Relaxed structures: Fm-3m BaS(100) on P213 FeSi(100)

5 cells of BaS(100) on 5 of FeSi(100), with [03-1] along [012]; the film is strained by −2.6% and −2.6% in the plane and +1.2% along its normal. The learned potential PET-MAD placed the film on the substrate, for up to three pairs of terminations. DFT then relaxed up to 6 Å on each side of the interface, with the rest of the substrate held and the rest of the film rigid, and the same atoms of each slab alone.

The interface (30 Ba, 110 Fe, 30 S and 110 Si atoms), relaxed in r2SCAN+rVV10:
280
Lattice="4.3987 8.7973 0 -8.7973 4.3987 0 0 0 56" pbc="T T F"
Si -0.514 1.784 7.293
Fe -2.708 2.608 7.327
Si -4.913 6.183 7.293
Si -0.514 6.183 7.293
Fe -7.107 7.007 7.327
Fe -2.708 7.007 7.327
Fe 1.69 7.007 7.327
Si -4.913 10.582 7.293
Si -0.514 10.582 7.293
Fe -2.708 11.406 7.327
Si -6.999 4.802 7.959
Si -2.601 4.802 7.959
Si 1.798 4.802 7.959
Si -2.601 9.201 7.959
Si 1.798 9.201 7.959
Fe -4.859 3.939 8.169
Fe -0.46 3.939 8.169
Fe -4.859 8.338 8.169
Fe -0.46 8.338 8.169
Fe 3.939 8.338 8.169
Fe 0.479 1.694 9.4
Si -1.795 2.604 9.437
Fe -3.919 6.093 9.4
Fe 0.48 6.093 9.4
Si -6.193 7.003 9.437
Si -1.795 7.003 9.437
Si 2.604 7.003 9.437
Fe -3.919 10.491 9.4
Fe 0.48 10.491 9.4
Si -1.795 11.401 9.437
Si -3.997 3.992 10.263
Si 0.401 3.992 10.263
Si -3.997 8.391 10.263
Si 0.401 8.391 10.263
Si -3.997 12.789 10.263
Fe -6.106 4.892 10.355
Fe -1.707 4.891 10.355
Fe -6.106 9.29 10.355
Fe -1.707 9.29 10.355
Fe 2.691 9.29 10.355
Fe -2.693 2.692 11.553
Fe -7.091 7.09 11.553
Fe -2.693 7.09 11.553
Fe 1.706 7.09 11.553
Fe -2.693 11.489 11.553
Si -0.407 1.797 11.651
Si -4.806 6.195 11.651
Si -0.407 6.195 11.651
Si -4.806 10.594 11.651
Si -0.407 10.594 11.651
Si -6.999 4.8 12.446
Si -2.601 4.8 12.446
Si 1.798 4.8 12.446
Si -2.601 9.199 12.446
Si 1.798 9.199 12.446
Fe -4.895 3.902 12.542
Fe -0.497 3.902 12.542
Fe -4.895 8.301 12.542
Fe -0.497 8.301 12.542
Fe 3.902 8.301 12.542
Fe 0.497 1.703 13.748
Fe -3.902 6.101 13.748
Fe 0.497 6.101 13.748
Fe -3.902 10.5 13.748
Fe 0.497 10.5 13.748
Si -1.798 2.601 13.843
Si -6.197 6.999 13.843
Si -1.798 6.999 13.843
Si 2.601 6.999 13.843
Si -1.798 11.398 13.843
Si -3.997 3.997 14.646
Si 0.401 3.997 14.646
Si -3.997 8.396 14.646
Si 0.401 8.396 14.646
Si -3.997 12.795 14.646
Fe -6.101 4.895 14.741
Fe -1.703 4.895 14.741
Fe -6.101 9.294 14.741
Fe -1.703 9.294 14.741
Fe 2.696 9.294 14.741
Fe -2.696 2.696 15.947
Fe -7.095 7.095 15.947
Fe -2.696 7.095 15.947
Fe 1.703 7.095 15.947
Fe -2.696 11.493 15.947
Si -0.401 1.798 16.042
Si -4.8 6.197 16.042
Si -0.401 6.197 16.042
Si -4.8 10.595 16.042
Si -0.401 10.595 16.042
Si -6.999 4.8 16.845
Si -2.601 4.8 16.845
Si 1.798 4.8 16.845
Si -2.601 9.199 16.845
Si 1.798 9.199 16.845
Fe -4.895 3.902 16.94
Fe -0.497 3.902 16.94
Fe -4.895 8.301 16.94
Fe -0.497 8.301 16.94
Fe 3.902 8.301 16.94
Fe 0.497 1.703 18.146
Fe -3.902 6.101 18.146
Fe 0.497 6.101 18.146
Fe -3.902 10.5 18.146
Fe 0.497 10.5 18.146
Si -1.798 2.601 18.242
Si -6.197 6.999 18.242
Si -1.798 6.999 18.242
Si 2.601 6.999 18.242
Si -1.798 11.398 18.242
Si -3.997 3.997 19.044
Si 0.401 3.997 19.044
Si -3.997 8.396 19.044
Si 0.401 8.396 19.044
Si -3.997 12.795 19.044
Fe -6.101 4.895 19.14
Fe -1.703 4.895 19.14
Fe -6.101 9.294 19.14
Fe -1.703 9.294 19.14
Fe 2.696 9.294 19.14
Fe -2.696 2.696 20.346
Fe -7.095 7.095 20.346
Fe -2.696 7.095 20.346
Fe 1.703 7.095 20.346
Fe -2.696 11.493 20.346
Si -0.401 1.798 20.441
Si -4.8 6.197 20.441
Si -0.401 6.197 20.441
Si -4.8 10.595 20.441
Si -0.401 10.595 20.441
Si -6.999 4.8 21.244
Si -2.601 4.8 21.244
Si 1.798 4.8 21.244
Si -2.601 9.199 21.244
Si 1.798 9.199 21.244
Fe -4.895 3.902 21.339
Fe -0.497 3.902 21.339
Fe -4.895 8.301 21.339
Fe -0.497 8.301 21.339
Fe 3.902 8.301 21.339
Fe 0.497 1.703 22.545
Fe -3.902 6.101 22.545
Fe 0.497 6.101 22.545
Fe -3.902 10.5 22.545
Fe 0.497 10.5 22.545
Si -1.798 2.601 22.64
Si -6.197 6.999 22.64
Si -1.798 6.999 22.64
Si 2.601 6.999 22.64
Si -1.798 11.398 22.64
Si -3.997 3.997 23.443
Si 0.401 3.997 23.443
Si -3.997 8.396 23.443
Si 0.401 8.396 23.443
Si -3.997 12.795 23.443
Fe -6.101 4.895 23.538
Fe -1.703 4.895 23.538
Fe -6.101 9.294 23.538
Fe -1.703 9.294 23.538
Fe 2.696 9.294 23.538
Fe -2.696 2.696 24.744
Fe -7.095 7.095 24.744
Fe -2.696 7.095 24.744
Fe 1.703 7.095 24.744
Fe -2.696 11.493 24.744
Si -0.401 1.798 24.84
Si -4.8 6.197 24.84
Si -0.401 6.197 24.84
Si -4.8 10.595 24.84
Si -0.401 10.595 24.84
Si -7.01 4.798 25.65
Si -2.602 4.793 25.64
Si 1.782 4.804 25.642
Si -2.6 9.206 25.639
Fe -4.894 3.901 25.728
Fe -0.49 3.9 25.731
Fe -4.902 8.303 25.712
Fe -0.486 8.307 25.731
Fe 3.901 8.303 25.744
Si 1.794 9.195 25.656
Fe 0.483 1.698 26.949
Fe -3.903 6.098 26.918
Fe 0.494 6.11 26.941
Fe -3.909 10.51 26.933
Fe 0.5 10.499 26.943
Si -1.791 2.604 27.044
Si -6.21 7.015 27.025
Si -1.791 7.017 27.024
Si -1.796 11.41 27.031
Si 2.591 7.028 27.062
Si -3.977 8.389 27.781
Si -3.992 3.993 27.853
Si 0.399 3.998 27.885
Fe -6.095 4.905 27.892
Fe -1.693 4.912 27.863
Si 0.391 8.397 27.909
Fe -6.108 9.316 27.871
Fe -1.696 9.307 27.878
Fe 2.685 9.299 27.945
Si -4.008 12.783 27.894
Fe -2.7 2.659 29.131
Fe -7.073 7.034 29.108
Fe -2.705 7.056 29.09
Fe -2.645 11.445 29.115
Fe 1.697 7.044 29.162
Si -4.817 6.195 29.286
Si -0.44 6.213 29.338
Si -4.825 10.608 29.346
Si -0.436 1.787 29.369
Si -0.41 10.6 29.357
Si -7.077 4.779 29.948
Si -2.638 4.806 29.89
Fe -4.925 8.366 29.891
Si -2.784 9.241 29.884
Si 1.715 4.817 29.994
Fe -0.467 4.008 30.123
Si 1.702 9.22 30.059
Fe -4.857 4.09 30.186
Fe 3.931 8.316 30.177
Fe -0.669 8.382 30.158
S 0.626 4.335 32.242
S -5.346 5.036 32.419
Ba -4.885 8.199 32.4
S -4.481 11.561 32.42
S -1.632 7.831 32.476
Ba 1.328 7.379 32.688
Ba -1.405 10.851 32.663
Ba 0.234 1.355 32.754
Ba -2.361 4.723 32.925
S -2.767 1.677 33.088
S -4.938 8.254 35.625
Ba -5.376 5.165 35.843
Ba -1.831 7.854 35.817
Ba -4.504 11.362 35.779
S 0.377 1.239 35.945
Ba 0.79 4.3 35.92
S 1.224 7.328 35.947
S -1.463 10.915 35.928
Ba -2.756 1.638 36.025
S -2.279 4.778 36.017
Ba 0.345 1.228 39.123
S -2.734 1.668 39.123
S 0.785 4.307 39.123
Ba -2.294 4.747 39.123
S -5.373 5.186 39.123
Ba 1.225 7.386 39.123
S -1.854 7.826 39.123
Ba -4.934 8.266 39.123
Ba -1.415 10.905 39.123
S -4.494 11.345 39.123
S 0.345 1.228 42.354
Ba -2.734 1.668 42.354
Ba 0.785 4.307 42.354
S -2.294 4.747 42.354
Ba -5.373 5.186 42.354
S 1.225 7.386 42.354
Ba -1.854 7.826 42.354
S -4.934 8.266 42.354
S -1.415 10.905 42.354
Ba -4.494 11.345 42.354
Ba 0.349 1.229 45.59
S -2.73 1.671 45.599
S 0.789 4.31 45.599
Ba -2.29 4.748 45.59
S -5.37 5.189 45.599
Ba 1.229 7.388 45.59
S -1.851 7.829 45.599
Ba -4.929 8.267 45.59
Ba -1.41 10.906 45.59
S -4.49 11.348 45.599
S 0.351 1.225 48.751
Ba -2.729 1.663 48.772
Ba 0.79 4.302 48.772
S -2.288 4.744 48.751
Ba -5.368 5.182 48.772
S 1.231 7.383 48.751
Ba -1.849 7.821 48.772
S -4.927 8.263 48.751
S -1.408 10.902 48.751
Ba -4.489 11.34 48.772

The strained slab of Fm-3m BaS(100) alone (30 Ba and 30 S atoms), relaxed in r2SCAN+rVV10:
60
Lattice="4.3987 8.7973 0 -8.7973 4.3987 0 0 0 30.24" pbc="T T F"
Ba 0.334 1.229 7.087
S -2.743 1.672 7.109
S 0.775 4.311 7.109
Ba -2.305 4.748 7.087
S -5.383 5.191 7.109
Ba 1.214 7.388 7.087
S -1.864 7.83 7.109
Ba -4.944 8.267 7.087
Ba -1.425 10.907 7.087
S -4.503 11.349 7.109
S 0.329 1.234 10.26
Ba -2.75 1.673 10.269
Ba 0.769 4.312 10.269
S -2.31 4.753 10.26
Ba -5.389 5.192 10.269
S 1.209 7.393 10.26
Ba -1.87 7.831 10.269
S -4.949 8.272 10.26
S -1.43 10.912 10.26
Ba -4.509 11.35 10.269
Ba 0.328 1.233 13.504
S -2.751 1.673 13.504
S 0.768 4.312 13.504
Ba -2.311 4.752 13.504
S -5.39 5.192 13.504
Ba 1.208 7.391 13.504
S -1.871 7.831 13.504
Ba -4.95 8.271 13.504
Ba -1.431 10.91 13.504
S -4.51 11.35 13.504
S 0.328 1.233 16.735
Ba -2.751 1.673 16.735
Ba 0.768 4.312 16.735
S -2.311 4.752 16.735
Ba -5.39 5.192 16.735
S 1.208 7.391 16.735
Ba -1.871 7.831 16.735
S -4.95 8.271 16.735
S -1.431 10.91 16.735
Ba -4.51 11.35 16.735
Ba 0.332 1.235 19.971
S -2.747 1.676 19.979
S 0.772 4.315 19.979
Ba -2.307 4.754 19.971
S -5.386 5.195 19.979
Ba 1.212 7.393 19.971
S -1.867 7.834 19.979
Ba -4.946 8.273 19.971
Ba -1.427 10.912 19.971
S -4.507 11.353 19.979
S 0.334 1.23 23.132
S -2.305 4.75 23.132
S 1.214 7.389 23.132
S -4.944 8.268 23.132
S -1.425 10.908 23.132
Ba -2.746 1.668 23.153
Ba 0.773 4.308 23.153
Ba -5.385 5.187 23.153
Ba -1.866 7.827 23.153
Ba -4.505 11.345 23.153
